Relaxed structures from a DFT study of W on Rh's site at the 1/2⟨110⟩ edge dislocation in Rh (Fm-3m)

They can include metastable forms and reference structures, such as a clean host or a free molecule. Learned potentials proposed many of the starting structures, and made any amorphous part.

The defect in the dipole's cell (Rh743W), relaxed in PBEsol with the first 504 atoms held:
744
Lattice="41.6992 0 0 0.0692 26.1953 2.3156 0 0 9.2623" pbc="T T T"
Rh 36.153 1.019 0.745
Rh 14 1.176 0.719
Rh 38.925 1.153 0.724
Rh 0.006 1.285 0.7
Rh 11.214 1.309 0.691
Rh 2.791 1.379 0.671
Rh 5.601 1.407 0.656
Rh 8.422 1.389 0.664
Rh 22.491 7.32 0.716
Rh 25.157 7.276 0.715
Rh 27.825 7.275 0.715
Rh 30.493 7.317 0.715
Rh 19.832 7.403 0.717
Rh 33.156 7.396 0.716
Rh 17.188 7.516 0.725
Rh 35.806 7.503 0.72
Rh 38.43 7.634 0.739
Rh 27.861 0.737 0.801
Rh 30.628 0.792 0.788
Rh 33.389 0.894 0.767
Rh 14.578 7.658 0.751
Rh 12.017 7.824 0.811
Rh 41.007 7.792 0.788
Rh 1.848 7.905 0.868
Rh 4.384 7.889 0.949
Rh 9.481 7.899 0.9
Rh 6.939 7.875 0.963
Rh 7.033 3.547 1.344
Rh 12.718 3.399 1.441
Rh 1.308 3.503 1.411
Rh 9.903 3.521 1.391
Rh 4.162 3.551 1.354
Rh 23.738 2.932 1.529
Rh 26.478 2.904 1.532
Rh 29.216 2.93 1.529
Rh 20.998 3.008 1.517
Rh 31.953 3.004 1.519
Rh 18.252 3.119 1.499
Rh 34.696 3.109 1.502
Rh 37.447 3.234 1.481
Rh 15.493 3.253 1.474
Rh 40.213 3.371 1.452
Rh 29.138 9.481 1.477
Rh 31.776 9.541 1.483
Rh 34.407 9.638 1.492
Rh 37.022 9.764 1.509
Rh 13.395 9.936 1.548
Rh 39.62 9.91 1.537
Rh 34.248 16.243 1.51
Rh 36.844 16.389 1.54
Rh 0.509 10.043 1.577
Rh 3.093 10.103 1.615
Rh 5.663 10.103 1.632
Rh 8.229 10.099 1.623
Rh 10.809 10.058 1.59
Rh 39.457 16.518 1.558
Rh 0.388 16.619 1.567
Rh 3.026 16.684 1.574
Rh 5.665 16.708 1.577
Rh 8.304 16.691 1.575
Rh 5.607 5.671 1.94
Rh 2.731 5.662 2.002
Rh 8.459 5.662 1.965
Rh 11.401 5.601 2.108
Rh 16.992 5.339 2.244
Rh 35.967 5.327 2.25
Rh 14.24 5.472 2.208
Rh 38.702 5.452 2.223
Rh 41.498 5.583 2.156
Rh 30.432 11.698 2.241
Rh 7.062 25.436 2.25
Rh 22.426 5.138 2.272
Rh 25.132 5.09 2.277
Rh 27.836 5.09 2.277
Rh 30.541 5.136 2.273
Rh 19.714 5.225 2.262
Rh 33.25 5.219 2.264
Rh 33.052 11.78 2.257
Rh 35.662 11.901 2.276
Rh 38.263 12.043 2.299
Rh 12.157 12.201 2.336
Rh 40.862 12.181 2.328
Rh 32.866 18.359 2.256
Rh 35.438 18.519 2.309
Rh 38.056 18.652 2.33
Rh 1.667 18.846 2.336
Rh 40.704 18.763 2.335
Rh 4.334 18.893 2.336
Rh 7.002 18.897 2.336
Rh 9.669 18.858 2.336
Rh 34.92 25 2.33
Rh 37.693 25.135 2.309
Rh 12.598 25.284 2.283
Rh 40.458 25.262 2.287
Rh 1.52 25.368 2.266
Rh 4.286 25.429 2.251
Rh 9.834 25.385 2.261
Rh 1.765 12.274 2.36
Rh 4.365 12.309 2.383
Rh 6.959 12.308 2.386
Rh 9.555 12.281 2.368
Rh 32.139 24.871 2.355
Rh 15.391 1.105 3.046
Rh 37.538 1.086 3.05
Rh 12.607 1.247 3.021
Rh 40.314 1.221 3.028
Rh 1.398 1.339 3
Rh 4.191 1.401 2.976
Rh 7.014 1.404 2.972
Rh 9.82 1.358 2.991
Rh 23.824 7.293 3.031
Rh 26.491 7.27 3.03
Rh 29.16 7.291 3.031
Rh 21.16 7.357 3.032
Rh 31.826 7.352 3.031
Rh 34.484 7.447 3.033
Rh 18.507 7.456 3.035
Rh 15.878 7.583 3.05
Rh 37.122 7.566 3.042
Rh 31.704 13.924 3.019
Rh 34.305 14.039 3.05
Rh 29.246 0.758 3.112
Rh 32.009 0.839 3.093
Rh 34.77 0.955 3.071
Rh 13.291 7.742 3.093
Rh 39.725 7.71 3.074
Rh 0.58 7.864 3.14
Rh 36.904 14.182 3.078
Rh 39.507 14.319 3.099
Rh 0.423 14.427 3.116
Rh 10.9 14.44 3.12
Rh 3.044 14.491 3.131
Rh 5.663 14.512 3.139
Rh 8.281 14.496 3.134
Rh 36.52 20.767 3.131
Rh 39.245 20.887 3.111
Rh 0.26 20.987 3.099
Rh 2.967 21.057 3.092
Rh 5.671 21.086 3.089
Rh 8.376 21.067 3.091
Rh 3.115 7.908 3.229
Rh 10.748 7.88 3.169
Rh 33.753 20.635 3.176
Rh 5.66 7.875 3.282
Rh 8.213 7.888 3.255
Rh 2.727 3.541 3.696
Rh 5.598 3.55 3.658
Rh 8.47 3.543 3.677
Rh 11.318 3.47 3.736
Rh 25.108 2.911 3.847
Rh 27.847 2.91 3.847
Rh 22.369 2.965 3.84
Rh 30.584 2.962 3.841
Rh 19.627 3.06 3.824
Rh 33.324 3.054 3.827
Rh 16.875 3.184 3.803
Rh 36.07 3.17 3.808
Rh 14.108 3.325 3.774
Rh 38.828 3.302 3.783
Rh 41.604 3.441 3.75
Rh 27.818 9.467 3.79
Rh 30.457 9.506 3.795
Rh 33.093 9.586 3.803
Rh 35.717 9.698 3.815
Rh 38.323 9.835 3.837
Rh 14.689 9.859 3.846
Rh 32.954 16.171 3.806
Rh 35.545 16.317 3.842
Rh 1.567 23.199 3.843
Rh 9.782 23.215 3.841
Rh 4.304 23.256 3.836
Rh 7.043 23.263 3.835
Rh 12.102 10.006 3.884
Rh 40.914 9.983 3.872
Rh 1.802 10.084 3.913
Rh 4.38 10.106 3.942
Rh 6.945 10.101 3.946
Rh 9.517 10.087 3.924
Rh 38.149 16.457 3.866
Rh 40.77 16.573 3.879
Rh 1.706 16.656 3.886
Rh 4.346 16.701 3.892
Rh 6.985 16.704 3.892
Rh 9.623 16.667 3.887
Rh 32.239 22.713 3.938
Rh 35.018 22.852 3.903
Rh 37.778 22.985 3.877
Rh 40.526 23.104 3.858
Rh 9.921 5.642 4.338
Rh 4.181 5.672 4.271
Rh 7.027 5.668 4.258
Rh 1.252 5.631 4.398
Rh 15.623 5.404 4.545
Rh 12.839 5.542 4.488
Rh 40.089 5.519 4.515
Rh 23.779 5.109 4.591
Rh 26.484 5.084 4.593
Rh 29.188 5.107 4.591
Rh 21.071 5.178 4.583
Rh 31.895 5.173 4.585
Rh 18.355 5.279 4.57
Rh 34.607 5.27 4.573
Rh 37.33 5.388 4.554
Rh 31.743 11.733 4.564
Rh 34.359 11.836 4.581
Rh 36.964 11.971 4.602
Rh 39.562 12.115 4.629
Rh 34.145 18.441 4.602
Rh 36.742 18.589 4.638
Rh 39.378 18.711 4.65
Rh 36.308 25.068 4.635
Rh 39.076 25.2 4.614
Rh 0.14 25.319 4.592
Rh 11.216 25.34 4.587
Rh 2.901 25.405 4.573
Rh 5.673 25.44 4.565
Rh 8.449 25.417 4.569
Rh 0.464 12.235 4.659
Rh 10.856 12.248 4.668
Rh 3.066 12.298 4.689
Rh 5.662 12.311 4.703
Rh 8.256 12.3 4.695
Rh 0.334 18.808 4.651
Rh 3 18.874 4.652
Rh 5.669 18.9 4.652
Rh 8.336 18.883 4.652
Rh 30.748 24.82 4.686
Rh 33.53 24.933 4.658
Rh 0.006 1.285 5.331
Rh 11.214 1.309 5.322
Rh 2.791 1.379 5.302
Rh 5.601 1.407 5.287
Rh 8.422 1.389 5.295
Rh 22.491 7.32 5.347
Rh 25.157 7.276 5.346
Rh 27.825 7.275 5.346
Rh 30.493 7.317 5.347
Rh 19.832 7.403 5.348
Rh 33.156 7.396 5.347
Rh 27.861 0.737 5.432
Rh 30.628 0.792 5.419
Rh 33.389 0.894 5.398
Rh 36.153 1.019 5.376
Rh 14 1.176 5.35
Rh 38.925 1.153 5.355
Rh 17.188 7.516 5.356
Rh 35.806 7.503 5.351
Rh 38.43 7.634 5.37
Rh 14.578 7.658 5.382
Rh 12.017 7.824 5.443
Rh 41.007 7.792 5.419
Rh 33.005 13.975 5.351
Rh 35.604 14.11 5.38
Rh 38.204 14.253 5.405
Rh 40.813 14.378 5.423
Rh 1.733 14.465 5.44
Rh 9.59 14.474 5.443
Rh 37.885 20.829 5.435
Rh 40.603 20.94 5.42
Rh 1.614 21.026 5.41
Rh 9.729 21.04 5.409
Rh 4.32 21.077 5.406
Rh 7.023 21.083 5.405
Rh 1.848 7.905 5.5
Rh 9.481 7.899 5.531
Rh 4.354 14.506 5.452
Rh 6.972 14.509 5.454
Rh 32.336 20.574 5.542
Rh 35.145 20.702 5.464
Rh 4.384 7.889 5.58
Rh 6.939 7.875 5.594
Rh 1.308 3.503 6.042
Rh 7.033 3.547 5.975
Rh 9.903 3.521 6.022
Rh 4.162 3.551 5.985
Rh 20.998 3.008 6.148
Rh 18.252 3.119 6.13
Rh 34.696 3.109 6.133
Rh 37.447 3.234 6.112
Rh 15.493 3.252 6.105
Rh 12.718 3.399 6.072
Rh 40.213 3.371 6.083
Rh 29.138 9.481 6.108
Rh 31.776 9.541 6.114
Rh 34.407 9.638 6.123
Rh 37.022 9.764 6.14
Rh 34.248 16.243 6.141
Rh 5.673 23.266 6.15
Rh 23.738 2.932 6.16
Rh 26.478 2.904 6.163
Rh 29.216 2.93 6.161
Rh 31.953 3.004 6.15
Rh 13.395 9.936 6.179
Rh 39.62 9.91 6.169
Rh 0.509 10.043 6.208
Rh 3.093 10.103 6.246
Rh 10.809 10.058 6.221
Rh 36.844 16.389 6.171
Rh 39.457 16.518 6.189
Rh 0.388 16.619 6.198
Rh 3.026 16.684 6.205
Rh 5.665 16.708 6.208
Rh 8.304 16.691 6.206
Rh 33.633 22.782 6.235
Rh 36.4 22.92 6.205
Rh 39.153 23.047 6.183
Rh 0.198 23.155 6.166
Rh 2.935 23.233 6.154
Rh 8.413 23.245 6.153
Rh 11.152 23.174 6.163
Rh 5.663 10.103 6.263
Rh 8.229 10.099 6.254
Rh 2.731 5.662 6.633
Rh 5.607 5.671 6.571
Rh 8.459 5.662 6.597
Rh 11.401 5.601 6.739
Rh 14.24 5.472 6.839
Rh 41.498 5.583 6.787
Rh 22.426 5.138 6.903
Rh 25.132 5.09 6.908
Rh 27.836 5.09 6.908
Rh 30.541 5.136 6.904
Rh 19.714 5.225 6.893
Rh 33.25 5.219 6.895
Rh 16.992 5.339 6.875
Rh 35.967 5.327 6.881
Rh 38.702 5.452 6.854
Rh 30.432 11.698 6.872
Rh 33.052 11.78 6.888
Rh 35.662 11.901 6.907
Rh 38.263 12.043 6.93
Rh 32.866 18.359 6.887
Rh 35.438 18.519 6.94
Rh 37.693 25.135 6.94
Rh 12.598 25.284 6.914
Rh 40.458 25.262 6.919
Rh 1.52 25.368 6.897
Rh 4.286 25.429 6.883
Rh 7.062 25.436 6.881
Rh 9.834 25.385 6.892
Rh 12.157 12.201 6.967
Rh 40.862 12.181 6.959
Rh 1.765 12.274 6.991
Rh 4.365 12.309 7.014
Rh 6.959 12.308 7.017
Rh 9.555 12.281 6.999
Rh 38.056 18.652 6.961
Rh 1.667 18.846 6.967
Rh 40.704 18.763 6.967
Rh 4.334 18.893 6.967
Rh 7.002 18.897 6.967
Rh 9.669 18.858 6.967
Rh 32.139 24.871 6.986
Rh 34.92 25 6.961
Rh 1.398 1.339 7.631
Rh 4.191 1.401 7.607
Rh 7.014 1.404 7.603
Rh 9.82 1.358 7.622
Rh 31.704 13.924 7.65
Rh 29.246 0.758 7.742
Rh 32.009 0.839 7.724
Rh 34.77 0.955 7.702
Rh 15.391 1.105 7.677
Rh 37.538 1.086 7.681
Rh 12.607 1.247 7.652
Rh 40.314 1.221 7.659
Rh 23.824 7.293 7.662
Rh 26.491 7.27 7.661
Rh 29.16 7.291 7.662
Rh 21.16 7.357 7.663
Rh 31.826 7.352 7.662
Rh 34.484 7.447 7.663
Rh 18.507 7.456 7.666
Rh 15.878 7.583 7.681
Rh 37.122 7.566 7.673
Rh 13.291 7.742 7.723
Rh 39.725 7.71 7.705
Rh 34.305 14.039 7.682
Rh 36.904 14.182 7.709
Rh 39.507 14.319 7.73
Rh 0.423 14.427 7.747
Rh 39.245 20.887 7.742
Rh 0.26 20.987 7.73
Rh 2.967 21.057 7.723
Rh 5.671 21.086 7.721
Rh 8.376 21.067 7.722
Rh 0.58 7.864 7.771
Rh 10.748 7.88 7.8
Rh 10.9 14.44 7.751
Rh 3.044 14.491 7.762
Rh 5.663 14.512 7.77
Rh 8.281 14.496 7.765
Rh 33.753 20.635 7.808
Rh 36.52 20.767 7.763
Rh 3.115 7.909 7.86
Rh 5.66 7.875 7.913
Rh 8.213 7.888 7.885
Rh 2.727 3.541 8.327
Rh 5.598 3.55 8.288
Rh 8.47 3.543 8.308
Rh 16.874 3.183 8.434
Rh 36.07 3.17 8.439
Rh 14.108 3.325 8.405
Rh 38.828 3.302 8.414
Rh 41.604 3.441 8.381
Rh 11.318 3.469 8.366
Rh 27.818 9.467 8.421
Rh 30.457 9.506 8.426
Rh 33.093 9.586 8.434
Rh 35.717 9.698 8.446
Rh 32.954 16.171 8.437
Rh 25.108 2.911 8.478
Rh 27.847 2.91 8.478
Rh 22.369 2.965 8.471
Rh 30.584 2.962 8.472
Rh 19.627 3.06 8.455
Rh 33.324 3.054 8.457
Rh 38.323 9.835 8.468
Rh 14.689 9.859 8.477
Rh 12.102 10.006 8.515
Rh 40.914 9.983 8.503
Rh 1.802 10.084 8.544
Rh 35.545 16.317 8.473
Rh 38.149 16.457 8.497
Rh 40.77 16.573 8.51
Rh 1.706 16.656 8.517
Rh 4.346 16.701 8.523
Rh 6.985 16.704 8.523
Rh 9.623 16.667 8.518
Rh 35.018 22.852 8.534
Rh 37.778 22.985 8.508
Rh 40.526 23.104 8.489
Rh 1.567 23.199 8.474
Rh 9.782 23.215 8.472
Rh 4.304 23.256 8.467
Rh 7.043 23.263 8.466
Rh 4.38 10.106 8.573
Rh 6.945 10.101 8.577
Rh 9.517 10.087 8.555
Rh 32.239 22.713 8.569
Rh 4.181 5.672 8.902
Rh 7.027 5.668 8.889
Rh 1.251 5.631 9.029
Rh 9.921 5.642 8.969
Rh 12.839 5.542 9.119
Rh 40.089 5.519 9.145
Rh 23.779 5.109 9.221
Rh 26.484 5.084 9.224
Rh 29.188 5.107 9.222
Rh 21.071 5.178 9.214
Rh 31.895 5.173 9.216
Rh 18.355 5.279 9.201
Rh 34.607 5.27 9.204
Rh 15.623 5.404 9.176
Rh 37.33 5.388 9.185
Rh 31.743 11.733 9.195
Rh 34.359 11.836 9.212
Rh 36.964 11.971 9.233
Rh 34.145 18.441 9.233
Rh 39.076 25.2 9.245
Rh 0.14 25.319 9.223
Rh 11.216 25.34 9.218
Rh 2.901 25.405 9.204
Rh 5.673 25.44 9.196
Rh 8.449 25.417 9.2
Rh 39.562 12.115 9.259
Rh 0.464 12.235 9.29
Rh 10.856 12.248 9.299
Rh 3.066 12.298 9.32
Rh 5.662 12.311 9.334
Rh 8.256 12.3 9.326
Rh 36.742 18.589 9.269
Rh 39.378 18.711 9.28
Rh 0.334 18.808 9.282
Rh 3 18.874 9.282
Rh 5.669 18.9 9.283
Rh 8.336 18.883 9.282
Rh 30.748 24.82 9.317
Rh 33.53 24.933 9.288
Rh 36.308 25.068 9.266
Rh 33.005 13.975 9.982
Rh 35.604 14.11 10.011
Rh 38.204 14.253 10.035
Rh 1.614 21.026 10.041
Rh 9.729 21.04 10.04
Rh 4.32 21.078 10.036
Rh 7.023 21.083 10.036
Rh 40.813 14.378 10.054
Rh 1.733 14.465 10.071
Rh 4.354 14.506 10.083
Rh 6.972 14.509 10.085
Rh 9.59 14.474 10.074
Rh 35.145 20.702 10.095
Rh 37.885 20.829 10.066
Rh 40.603 20.94 10.051
Rh 32.336 20.574 10.173
Rh 36.4 22.92 10.836
Rh 39.153 23.047 10.813
Rh 0.198 23.155 10.796
Rh 2.935 23.233 10.785
Rh 8.413 23.245 10.784
Rh 11.152 23.174 10.794
Rh 5.673 23.266 10.781
Rh 33.633 22.782 10.866
Rh 16.782 1.032 0.742
Rh 25.086 0.74 0.802
Rh 22.314 0.794 0.791
Rh 19.549 0.902 0.766
Rh 21.36 16.147 1.45
Rh 23.943 16.075 1.429
Rh 29.079 16.065 1.431
Rh 21.224 9.548 1.484
Rh 23.86 9.483 1.477
Rh 26.498 9.463 1.474
Rh 18.597 9.648 1.495
Rh 15.987 9.782 1.515
Rh 31.661 16.115 1.469
Rh 18.77 16.248 1.51
Rh 16.179 16.407 1.536
Rh 13.567 16.535 1.557
Rh 10.939 16.633 1.568
Rh 22.696 18.275 2.147
Rh 25.239 18.299 2.089
Rh 27.794 18.286 2.096
Rh 22.576 11.703 2.24
Rh 25.194 11.665 2.228
Rh 27.812 11.662 2.229
Rh 30.331 18.261 2.171
Rh 19.958 11.787 2.257
Rh 17.351 11.915 2.278
Rh 14.754 12.064 2.304
Rh 20.149 18.358 2.253
Rh 17.586 18.532 2.305
Rh 14.97 18.67 2.331
Rh 12.326 18.78 2.335
Rh 18.146 25.013 2.331
Rh 15.366 25.154 2.306
Rh 23.727 24.791 2.386
Rh 26.544 24.767 2.398
Rh 29.355 24.785 2.383
Rh 20.934 24.876 2.357
Rh 21.311 13.917 3.028
Rh 23.91 13.878 2.988
Rh 26.506 13.86 2.977
Rh 29.102 13.869 2.989
Rh 18.713 14.05 3.048
Rh 26.474 0.732 3.119
Rh 20.932 0.844 3.094
Rh 23.699 0.762 3.112
Rh 18.166 0.965 3.07
Rh 16.116 14.199 3.077
Rh 13.513 14.338 3.101
Rh 16.528 20.783 3.137
Rh 13.797 20.906 3.112
Rh 11.083 21.004 3.098
Rh 19.307 20.643 3.189
Rh 22.216 20.538 3.332
Rh 30.872 20.53 3.307
Rh 25.119 20.507 3.421
Rh 27.958 20.499 3.417
Rh 25.227 16.072 3.733
Rh 27.793 16.065 3.736
Rh 22.541 9.509 3.795
Rh 25.179 9.468 3.789
Rh 19.908 9.592 3.804
Rh 17.289 9.711 3.819
Rh 22.651 16.092 3.759
Rh 30.369 16.08 3.764
Rh 20.067 16.178 3.804
Rh 17.478 16.331 3.839
Rh 14.875 16.473 3.865
Rh 12.255 16.589 3.879
Rh 20.822 22.716 3.939
Rh 18.037 22.864 3.907
Rh 15.273 23.004 3.878
Rh 12.523 23.125 3.856
Rh 23.671 22.635 3.999
Rh 26.542 22.624 4.028
Rh 29.409 22.626 3.994
Rh 23.975 18.284 4.429
Rh 26.519 18.298 4.396
Rh 29.065 18.266 4.442
Rh 23.886 11.679 4.549
Rh 26.503 11.659 4.542
Rh 29.122 11.675 4.549
Rh 21.423 18.301 4.521
Rh 31.598 18.293 4.532
Rh 21.266 11.738 4.565
Rh 18.652 11.846 4.582
Rh 16.05 11.987 4.605
Rh 13.455 12.138 4.635
Rh 18.862 18.448 4.602
Rh 16.281 18.603 4.637
Rh 13.651 18.729 4.648
Rh 16.754 25.084 4.635
Rh 13.981 25.222 4.611
Rh 10.998 18.823 4.651
Rh 22.326 24.824 4.688
Rh 25.129 24.772 4.71
Rh 27.953 24.768 4.709
Rh 19.539 24.94 4.659
Rh 22.612 13.896 5.321
Rh 25.211 13.864 5.294
Rh 27.804 13.861 5.296
Rh 30.403 13.889 5.318
Rh 25.085 0.74 5.432
Rh 22.314 0.796 5.42
Rh 19.55 0.901 5.397
Rh 16.78 1.034 5.373
Rh 20.008 13.983 5.354
Rh 17.412 14.122 5.379
Rh 14.815 14.271 5.405
Rh 12.207 14.394 5.426
Rh 15.158 20.847 5.438
Rh 12.439 20.959 5.42
Rh 17.907 20.716 5.473
Rh 20.738 20.582 5.561
Rh 23.672 20.51 5.708
Rh 26.532 20.501 5.744
Rh 29.397 20.505 5.697
Rh 26.51 16.07 6.049
Rh 21.224 9.548 6.114
Rh 23.86 9.483 6.108
Rh 26.498 9.465 6.105
Rh 18.597 9.646 6.126
Rh 15.988 9.786 6.147
Rh 21.361 16.121 6.089
Rh 23.944 16.07 6.06
Rh 29.079 16.066 6.062
Rh 31.662 16.115 6.1
Rh 18.771 16.247 6.141
Rh 16.18 16.404 6.171
Rh 13.567 16.535 6.188
Rh 10.939 16.633 6.198
Rh 19.433 22.787 6.241
Rh 16.654 22.935 6.207
Rh 13.897 23.067 6.182
Rh 25.1 22.626 6.336
Rh 27.974 22.621 6.333
Rh 22.236 22.672 6.275
Rh 30.833 22.656 6.278
Rh 25.235 18.294 6.719
Rh 27.794 18.287 6.724
Rh 22.695 18.261 6.784
Rh 30.331 18.262 6.801
Rh 22.575 11.702 6.873
Rh 25.195 11.664 6.86
Rh 27.813 11.662 6.86
Rh 19.959 11.785 6.889
Rh 17.349 11.911 6.908
Rh 14.752 12.064 6.935
Rh 20.164 18.358 6.889
Rh 17.589 18.531 6.938
Rh 15.367 25.154 6.938
Rh 14.971 18.669 6.958
Rh 12.328 18.78 6.965
Rh 23.724 24.79 7.018
Rh 26.54 24.765 7.027
Rh 29.355 24.785 7.015
Rh 20.933 24.876 6.99
Rh 18.147 25.011 6.961
Rh 23.919 13.859 7.616
Rh 26.508 13.86 7.608
Rh 29.103 13.868 7.62
Rh 26.475 0.732 7.749
Rh 20.932 0.843 7.725
Rh 23.698 0.761 7.744
Rh 18.166 0.965 7.7
Rh 21.311 13.94 7.651
Rh 18.701 14.023 7.674
Rh 16.113 14.199 7.709
Rh 13.512 14.337 7.732
Rh 13.798 20.906 7.743
Rh 11.083 21.004 7.729
Rh 19.297 20.648 7.814
Rh 16.528 20.782 7.769
Rh 30.875 20.53 7.936
Rh 22.244 20.52 7.97
Rh 27.955 20.5 8.047
Rh 25.118 20.507 8.051
Rh 22.541 9.512 8.427
Rh 25.179 9.468 8.421
Rh 19.909 9.594 8.436
Rh 22.646 16.107 8.393
Rh 25.226 16.071 8.364
Rh 27.794 16.064 8.366
Rh 30.369 16.08 8.395
Rh 20.069 16.191 8.436
Rh 17.29 9.71 8.451
Rh 17.477 16.327 8.47
Rh 14.874 16.472 8.495
Rh 12.254 16.588 8.509
Rh 18.042 22.863 8.538
Rh 15.274 23.004 8.509
Rh 12.523 23.125 8.487
Rh 23.674 22.64 8.638
Rh 29.41 22.625 8.625
Rh 20.833 22.71 8.576
Rh 26.539 22.626 8.656
Rh 26.528 18.299 9.028
Rh 23.952 18.289 9.066
Rh 29.062 18.266 9.073
Rh 21.266 11.747 9.196
Rh 23.885 11.678 9.182
Rh 26.503 11.659 9.174
Rh 29.122 11.675 9.181
Rh 18.653 11.844 9.216
Rh 16.051 11.988 9.237
W 21.413 18.329 9.153
Rh 31.594 18.293 9.162
Rh 18.887 18.447 9.237
Rh 13.982 25.222 9.241
Rh 13.455 12.137 9.267
Rh 16.268 18.604 9.269
Rh 13.652 18.728 9.28
Rh 11.003 18.823 9.282
Rh 22.327 24.824 9.32
Rh 25.133 24.775 9.342
Rh 27.953 24.768 9.339
Rh 19.542 24.939 9.288
Rh 16.756 25.084 9.264
Rh 22.612 13.901 9.949
Rh 25.209 13.868 9.925
Rh 27.803 13.861 9.927
Rh 30.403 13.889 9.949
Rh 20.012 13.989 9.98
Rh 17.416 14.124 10.009
Rh 14.816 14.271 10.037
Rh 12.207 14.394 10.057
Rh 17.901 20.717 10.105
Rh 15.159 20.849 10.07
Rh 12.44 20.959 10.051
Rh 20.76 20.571 10.208
Rh 23.688 20.527 10.346
Rh 29.401 20.505 10.326
Rh 26.537 20.501 10.373
Rh 26.51 16.072 10.676
Rh 16.652 22.937 10.838
Rh 13.896 23.068 10.813
Rh 22.243 22.666 10.918
Rh 30.833 22.656 10.91
Rh 19.411 22.804 10.871
Rh 25.115 22.632 10.97
Rh 27.975 22.62 10.964
